Relaxed surfaces of NiCrO4 (Cmcm)

Miller indices refer to the conventional cell with roughly a = 5.5 Å, b = 8.2 Å, c = 6.1 Å. A slab's termination, or an adsorbate's site, needn't be the most stable one. Unless it was free, the lattice is the bulk crystal's, which may come from another functional.

A (112) slab with H2O added as an adsorbate (12 Cr, 2 H, 12 Ni and 49 O atoms), relaxed in r2SCAN with the first 24 atoms held:
75
Lattice="9.8006 0 0 -1.1619 10.9347 0 0 0 22.8313" pbc="T T F"
O 3.741 10.305 5.733
O 8.642 10.307 5.733
O 2.851 0.379 7.044
O 7.752 0.378 7.047
O 3.436 3.172 7.093
O 8.336 3.171 7.094
O -0.557 5.746 7.19
O 4.342 5.747 7.191
Cr 3.217 10.704 7.157
Cr 8.119 10.704 7.158
Ni 1.98 1.991 7.684
Ni 6.879 1.991 7.685
O 0.385 0.953 7.838
O 5.284 0.954 7.836
Ni 3.707 7.418 7.816
Ni 8.609 7.416 7.817
Cr 4.278 4.267 7.959
Cr 9.179 4.266 7.96
O 3.276 9.27 8.17
O 8.18 9.269 8.17
O 0.94 3.681 8.298
O 5.84 3.682 8.298
O 1.995 6.755 8.354
O 6.897 6.755 8.353
O 3.496 4.487 9.357
O 8.396 4.484 9.358
O -0.292 7.536 9.548
O 4.61 7.527 9.545
O 2.451 1.899 9.612
O 7.312 1.9 9.623
O 5.344 10.262 9.741
Cr 1.299 7.02 9.798
Cr 6.203 7.02 9.798
O 0.453 10.273 9.769
Ni 1.869 3.747 10.158
Ni 6.764 3.752 10.16
Ni 3.732 9.22 10.166
Ni 8.626 9.229 10.161
Cr 2.428 0.49 10.539
Cr 7.291 0.481 10.534
O 2.11 8.167 10.572
O 7.007 8.175 10.568
O 1.294 5.599 10.701
O 6.212 5.607 10.714
O 2.839 10.888 10.833
O 7.723 10.903 10.798
O 0.237 3.019 10.97
O 5.139 3.026 10.972
O 6.559 0.728 11.958
O 1.706 0.79 11.962
O 2.788 3.836 12.023
O 7.7 3.83 12.027
O 4.257 9.105 12.137
O -0.705 9.175 12.154
Cr 9.258 3.243 12.367
Cr 4.36 3.271 12.368
Ni 0.014 0.095 12.501
O 3.388 6.523 12.451
O 8.272 6.563 12.511
Ni 4.857 0.041 12.613
Ni 1.765 5.512 12.619
Ni 6.683 5.511 12.639
O 9.183 1.765 13.144
Cr 4.281 7.7 13.144
O 4.299 1.828 13.172
O 0.303 4.34 13.23
O 5.207 4.37 13.228
Cr -0.615 7.751 13.168
O 0.92 7.144 13.258
O 5.802 7.106 13.315
O 2.306 10.275 13.881
H 2.599 9.436 14.311
O 3.688 8.123 14.563
O 8.691 8.157 14.603
H 2.076 10.915 14.562

A (112) slab with NH3 added as an adsorbate (12 Cr, 3 H, 1 N, 12 Ni and 48 O atoms), relaxed in r2SCAN with the first 24 atoms held:
76
Lattice="9.8006 0 0 -1.1619 10.9347 0 0 0 22.8313" pbc="T T F"
O 3.741 10.305 5.733
O 8.642 10.307 5.733
O 2.851 0.379 7.044
O 7.752 0.378 7.047
O 3.436 3.172 7.093
O 8.336 3.171 7.094
O -0.557 5.746 7.19
O 4.342 5.747 7.191
Cr 3.217 10.704 7.157
Cr 8.119 10.704 7.158
Ni 1.98 1.991 7.684
Ni 6.879 1.991 7.685
O 0.385 0.953 7.838
O 5.284 0.954 7.836
Ni 3.707 7.418 7.816
Ni 8.609 7.416 7.817
Cr 4.278 4.267 7.959
Cr 9.179 4.266 7.96
O 3.276 9.27 8.17
O 8.18 9.269 8.17
O 0.94 3.681 8.298
O 5.84 3.682 8.298
O 1.995 6.755 8.354
O 6.897 6.755 8.353
O 3.497 4.49 9.357
O 8.397 4.482 9.358
O -0.29 7.537 9.549
O 4.61 7.526 9.545
O 2.454 1.902 9.612
O 7.307 1.898 9.625
O 5.333 10.261 9.741
Cr 1.301 7.02 9.799
Cr 6.204 7.021 9.798
O 0.45 10.278 9.762
Ni 6.763 3.749 10.155
Ni 1.873 3.752 10.162
Ni 3.733 9.217 10.176
Ni 8.625 9.231 10.158
Cr 2.423 0.493 10.536
Cr 7.278 0.48 10.538
O 2.109 8.168 10.58
O 7.011 8.176 10.569
O 1.298 5.603 10.707
O 6.217 5.605 10.707
O 2.824 10.882 10.843
O 7.713 10.896 10.796
O 0.244 3.019 10.972
O 5.14 3.025 10.964
O 6.547 0.72 11.961
O 1.691 0.782 11.964
O 2.791 3.843 12.022
O 7.706 3.828 12.02
O 4.263 9.101 12.145
O -0.691 9.188 12.164
Cr 9.265 3.25 12.368
Cr 4.368 3.28 12.364
Ni 9.783 0.11 12.495
O 3.403 6.52 12.488
O 8.299 6.553 12.494
Ni 4.838 0.022 12.646
Ni 1.779 5.521 12.627
Ni 6.703 5.505 12.626
O 4.311 1.843 13.17
O 9.183 1.775 13.154
O 0.305 4.353 13.226
O 5.223 4.377 13.219
Cr 4.325 7.695 13.157
Cr -0.616 7.75 13.164
O 5.858 7.109 13.276
O 0.932 7.176 13.256
H 1.608 9.617 13.304
N 2.205 10.259 13.821
H 2.803 0.098 14.154
O 3.806 8.099 14.596
O 8.688 8.154 14.6
H 2.567 9.721 14.606

A (112) slab with NH3 added as an adsorbate (12 Cr, 3 H, 1 N, 12 Ni and 48 O atoms, net moment 2 μB), relaxed in r2SCAN with the first 24 atoms held:
76
Lattice="9.8006 0 0 -1.1619 10.9347 0 0 0 22.8313" pbc="T T F"
O 3.741 10.305 5.733
O 8.642 10.307 5.733
O 2.851 0.379 7.044
O 7.752 0.378 7.047
O 3.436 3.172 7.093
O 8.336 3.171 7.094
O -0.557 5.746 7.19
O 4.342 5.747 7.191
Cr 3.217 10.704 7.157
Cr 8.119 10.704 7.158
Ni 1.98 1.991 7.684
Ni 6.879 1.991 7.685
O 0.385 0.953 7.838
O 5.284 0.954 7.836
Ni 3.707 7.418 7.816
Ni 8.609 7.416 7.817
Cr 4.278 4.267 7.959
Cr 9.179 4.266 7.96
O 3.276 9.27 8.17
O 8.18 9.269 8.17
O 0.94 3.681 8.298
O 5.84 3.682 8.298
O 1.995 6.755 8.354
O 6.897 6.755 8.353
O 3.5 4.488 9.36
O 8.399 4.483 9.36
O 2.435 1.913 9.606
O 7.307 1.888 9.629
O -0.291 7.525 9.552
O 4.606 7.529 9.554
O 5.344 10.243 9.74
O 0.431 10.263 9.748
Cr 1.303 7.018 9.801
Cr 6.2 7.017 9.797
Ni 1.878 3.746 10.161
Ni 6.771 3.745 10.15
Ni 3.722 9.229 10.171
Ni 8.623 9.222 10.162
Cr 2.425 0.48 10.503
Cr 7.274 0.467 10.539
O 2.106 8.171 10.579
O 7.01 8.165 10.573
O 1.313 5.598 10.709
O 6.212 5.595 10.701
O 2.819 10.896 10.746
O 7.707 10.885 10.812
O 0.25 3.014 10.969
O 5.149 3.02 10.96
O 1.747 0.731 11.982
O 6.519 0.696 11.961
O 2.813 3.812 12.042
O 7.711 3.82 12.02
O -0.678 9.169 12.173
O 4.229 9.168 12.188
Cr 4.389 3.243 12.365
Cr 9.272 3.243 12.364
Ni 0.018 0.106 12.486
O 3.402 6.544 12.455
O 8.301 6.536 12.47
Ni 1.792 5.509 12.625
Ni 6.703 5.496 12.615
Ni 4.928 0.03 12.704
O 9.195 1.767 13.143
O 4.381 1.781 13.163
O 0.32 4.341 13.225
O 5.233 4.354 13.216
O 5.847 7.122 13.234
Cr -0.614 7.725 13.159
Cr 4.315 7.706 13.153
H 1.625 9.85 13.229
O 0.933 7.147 13.265
N 2.331 10.302 13.806
H 3.059 0.139 14.301
H 2.684 9.599 14.46
O 3.799 8.031 14.615
O 8.666 8.101 14.593

A (112) slab with NH3 added as an adsorbate (12 Cr, 3 H, 1 N, 12 Ni and 48 O atoms), relaxed in r2SCAN with the first 24 atoms held:
76
Lattice="9.8006 0 0 -1.1619 10.9347 0 0 0 22.8313" pbc="T T F"
O 3.741 10.305 5.733
O 8.642 10.307 5.733
O 2.851 0.379 7.044
O 7.752 0.378 7.047
O 3.436 3.172 7.093
O 8.336 3.171 7.094
O -0.557 5.746 7.19
O 4.342 5.747 7.191
Cr 3.217 10.704 7.157
Cr 8.119 10.704 7.158
Ni 1.98 1.991 7.684
Ni 6.879 1.991 7.685
O 0.385 0.953 7.838
O 5.284 0.954 7.836
Ni 3.707 7.418 7.816
Ni 8.609 7.416 7.817
Cr 4.278 4.267 7.959
Cr 9.179 4.266 7.96
O 3.276 9.27 8.17
O 8.18 9.269 8.17
O 0.94 3.681 8.298
O 5.84 3.682 8.298
O 1.995 6.755 8.354
O 6.897 6.755 8.353
O 3.496 4.489 9.356
O 8.397 4.481 9.358
O -0.29 7.536 9.549
O 4.608 7.525 9.546
O 2.452 1.901 9.612
O 7.307 1.894 9.625
O 5.333 10.258 9.741
Cr 1.301 7.019 9.799
Cr 6.202 7.019 9.797
O 0.449 10.274 9.761
Ni 6.762 3.745 10.153
Ni 1.872 3.75 10.162
Ni 3.732 9.215 10.175
Ni 8.626 9.227 10.161
Cr 2.421 0.491 10.533
Cr 7.278 0.476 10.538
O 2.108 8.167 10.581
O 7.01 8.172 10.569
O 1.297 5.602 10.707
O 6.212 5.599 10.7
O 2.823 10.88 10.84
O 7.713 10.89 10.798
O 0.243 3.014 10.971
O 5.138 3.023 10.964
O 6.546 0.716 11.96
O 1.691 0.776 11.963
O 2.788 3.84 12.022
O 7.702 3.819 12.018
O 4.26 9.097 12.145
O -0.685 9.18 12.174
Cr 9.261 3.242 12.365
Cr 4.366 3.277 12.363
Ni 9.783 0.102 12.496
O 3.396 6.519 12.488
O 8.301 6.535 12.452
Ni 4.835 0.021 12.643
Ni 1.775 5.513 12.629
Ni 6.701 5.496 12.615
O 4.311 1.841 13.17
O 9.179 1.767 13.15
O 0.301 4.344 13.226
O 5.22 4.375 13.218
Cr -0.629 7.725 13.156
Cr 4.325 7.69 13.153
H 1.523 9.742 13.249
O 5.858 7.103 13.26
O 0.918 7.153 13.272
N 2.2 10.253 13.809
H 2.885 0.084 14.272
H 2.555 9.589 14.498
O 3.816 8.091 14.599
O 8.635 8.092 14.586

A (112) slab (12 Cr, 12 Ni and 48 O atoms), relaxed in r2SCAN with the first 24 atoms held:
72
Lattice="9.8006 0 0 -1.1619 10.9347 0 0 0 22.8313" pbc="T T F"
O 3.741 10.305 5.733
O 8.642 10.307 5.733
O 2.851 0.379 7.044
O 7.752 0.378 7.047
O 3.436 3.172 7.093
O 8.336 3.171 7.094
O -0.557 5.746 7.19
O 4.342 5.747 7.191
Cr 3.217 10.704 7.157
Cr 8.119 10.704 7.158
Ni 1.98 1.991 7.684
Ni 6.879 1.991 7.685
O 0.385 0.953 7.838
O 5.284 0.954 7.836
Ni 3.707 7.418 7.816
Ni 8.609 7.416 7.817
Cr 4.278 4.267 7.959
Cr 9.179 4.266 7.96
O 3.276 9.27 8.17
O 8.18 9.269 8.17
O 0.94 3.681 8.298
O 5.84 3.682 8.298
O 1.995 6.755 8.354
O 6.897 6.755 8.353
O 3.495 4.485 9.357
O 8.396 4.486 9.357
O -0.292 7.529 9.549
O 4.609 7.53 9.547
O 2.428 1.904 9.615
O 7.328 1.905 9.615
Cr 1.301 7.019 9.8
Cr 6.202 7.019 9.798
O 0.46 10.268 9.759
O 5.36 10.268 9.758
Ni 1.865 3.753 10.163
Ni 6.765 3.754 10.162
Ni 3.734 9.221 10.162
Ni 8.635 9.221 10.162
Cr 2.428 0.488 10.527
Cr 7.329 0.489 10.526
O 2.107 8.174 10.567
O 7.007 8.175 10.566
O 1.301 5.603 10.71
O 6.201 5.604 10.71
O 2.859 10.912 10.778
O 7.759 10.912 10.777
O 0.233 3.022 10.968
O 5.134 3.022 10.968
O 1.733 0.752 11.973
O 6.635 0.752 11.973
O 2.789 3.825 12.027
O 7.69 3.826 12.027
O -0.711 9.172 12.155
O 4.191 9.172 12.154
Cr 4.351 3.241 12.366
Cr 9.251 3.241 12.366
Ni 0.022 0.091 12.508
Ni 4.923 0.09 12.509
O 3.344 6.554 12.488
O 8.243 6.555 12.489
Ni 1.75 5.516 12.641
Ni 6.65 5.517 12.641
O 4.287 1.761 13.135
O 9.186 1.761 13.135
O 0.293 4.335 13.231
O 5.194 4.335 13.231
Cr -0.651 7.738 13.168
Cr 4.249 7.738 13.168
O 0.877 7.128 13.28
O 5.776 7.128 13.283
O 3.724 8.138 14.592
O 8.627 8.137 14.592
